Relaxed structures from a DFT study of gaseous WF4Cl; name: chlorotetrafluorotungsten

They can include metastable forms and fragments. An ion may have rearranged or come apart. Learned potentials proposed many of the starting structures.

The neutral form of WF4Cl (1 Cl, 4 F and 1 W atoms, doublet), relaxed in ωB97X-D3(BJ):
6
pbc="F F F"
W -0.032 0.061 -0.089
F -1.372 -0.709 -1.049
F 1.226 -0.787 -1.215
F 0.912 1.61 -0.243
F -1.328 0.983 0.931
Cl 0.595 -1.158 1.665

The cation of WF4Cl (1 Cl, 4 F and 1 W atoms, charge +1, singlet), relaxed in ωB97X-D3(BJ):
6
pbc="F F F"
W -0.009 0.018 -0.019
F -1.333 -0.828 -0.899
F 0.976 -0.277 -1.498
F 1.02 1.48 0.208
F -1.319 0.985 0.748
Cl 0.664 -1.378 1.46

The anion of WF4Cl (1 Cl, 4 F and 1 W atoms, charge -1, triplet), relaxed in ωB97X-D3(BJ):
6
pbc="F F F"
W -0.035 -0.041 0.004
F -0.811 0.399 -1.662
F -0.745 0.692 1.595
F 1.38 -1.293 0.087
F -1.321 -1.543 0.163
Cl 1.532 1.787 -0.186
